Relaxed structures from a DFT study of a free-standing (010) film of 6 cation layers cut from polar orthorhombic (Pca21) Hf0.5Zr0.5O2; polar axis c, Hf and Zr in alternate planes, with 1 × (O replaced by 2 F) on each face per 27 Å² cell

They can include metastable forms, forms that only their symmetry keeps from distorting, and reference structures, such as a clean host or a free molecule. Many lattices were held, and may come from another functional. Learned potentials proposed many of the starting structures, and made any amorphous part.

A film (4 F, 6 Hf, 22 O and 6 Zr atoms), relaxed in r2SCAN+rVV10:
38
Lattice="5.0614 0 0 -0.0189 5.2481 0 0 0 29.5" pbc="T T F"
F 1.794 4.476 6.995
O 4.564 0.984 7.61
F 1.997 1.923 7.56
Hf 1.148 0.223 8.488
Zr 3.731 2.385 8.636
O 5.001 3.903 9.387
O 2.436 4.042 9.562
O 2.448 1.31 9.899
O 4.988 1.396 10.065
Hf 1.218 2.85 10.891
Zr 3.718 5.082 10.888
O 3.094 3.27 11.844
O 0.538 4.561 11.856
O 3.088 0.657 12.621
O 0.609 1.953 12.641
Hf 1.237 0.192 13.592
Zr 3.767 2.461 13.585
O 5.028 3.876 14.54
O 2.484 4.014 14.543
O 5.038 1.252 14.968
O 2.493 1.39 14.965
Hf 1.229 2.817 15.917
Zr 3.759 5.085 15.923
O 3.081 3.281 16.888
O 0.603 4.578 16.867
O 3.108 0.646 17.664
O 0.551 1.937 17.654
Hf 1.233 0.227 18.618
Zr 3.734 2.46 18.62
O 4.984 4.023 19.444
O 2.445 3.936 19.612
O 2.452 1.42 19.942
O 5.018 1.282 20.127
Zr 3.729 5.013 20.876
Hf 1.149 2.85 21.021
O 4.57 3.615 21.901
F 1.996 4.554 21.949
F 1.851 1.865 22.505

A film (4 F, 6 Hf, 22 O and 6 Zr atoms), relaxed in r2SCAN+rVV10:
38
Lattice="5.0614 0 0 -0.0189 5.2481 0 0 0 29.4" pbc="T T F"
F 1.799 4.462 7
O 4.564 0.964 7.617
F 1.995 1.907 7.566
Hf 1.149 0.205 8.493
Zr 3.732 2.367 8.64
O 5.003 3.885 9.391
O 2.437 4.025 9.568
O 2.449 1.293 9.904
O 4.989 1.38 10.071
Hf 1.221 2.833 10.896
Zr 3.719 5.065 10.894
O 3.094 3.256 11.854
O 0.538 4.544 11.86
O 3.09 0.648 12.621
O 0.61 1.942 12.648
Hf 1.239 0.174 13.592
Zr 3.775 2.445 13.594
O 2.488 4.009 14.545
O 5.035 3.862 14.562
O 5.044 1.22 14.971
O 2.497 1.372 14.965
Hf 1.241 2.786 15.915
Zr 3.75 5.061 15.942
O 3.098 3.265 16.871
O 0.531 4.517 16.947
O 0.572 1.91 17.609
O 3.065 0.667 17.681
Hf 1.236 0.157 18.624
Zr 3.781 2.411 18.628
O 2.485 3.943 19.482
O 5.025 3.827 19.679
O 5.036 1.173 19.896
O 2.506 1.334 20.169
Zr 3.724 4.973 20.913
Hf 1.256 2.799 21.059
O 2.778 3.655 21.988
F 0.308 4.439 22.038
F 0.328 1.756 22.4

A film (4 F, 6 Hf, 22 O and 6 Zr atoms), relaxed in r2SCAN+rVV10:
38
Lattice="5.0614 0 0 -0.0189 5.2481 0 0 0 29.4" pbc="T T F"
F 2.77 3.441 6.99
F 2.76 0.742 7.363
O 0.187 1.498 7.394
Zr 3.786 2.42 8.284
Hf 1.196 0.265 8.561
O 5.028 3.897 9.238
O 2.46 4.104 9.528
O 2.477 1.443 9.729
O 5.034 1.298 9.93
Hf 1.23 2.839 10.774
Zr 3.734 5.093 10.805
O 3.062 3.278 11.775
O 0.511 4.533 11.764
O 3.044 0.67 12.5
O 0.569 1.931 12.512
Hf 1.221 0.188 13.489
Zr 3.755 2.465 13.483
O 5.019 3.869 14.443
O 2.473 4.021 14.452
O 5.029 1.245 14.865
O 2.482 1.393 14.858
Hf 1.218 2.813 15.819
Zr 3.747 5.085 15.826
O 3.066 3.279 16.791
O 0.586 4.573 16.771
O 3.089 0.644 17.564
O 0.534 1.932 17.553
Hf 1.216 0.223 18.52
Zr 3.717 2.457 18.522
O 4.967 4.018 19.347
O 2.428 3.932 19.513
O 2.435 1.416 19.845
O 5.001 1.277 20.027
Zr 3.712 5.008 20.778
Hf 1.131 2.845 20.923
O 4.55 3.609 21.803
F 1.978 4.548 21.851
F 1.821 1.857 22.41
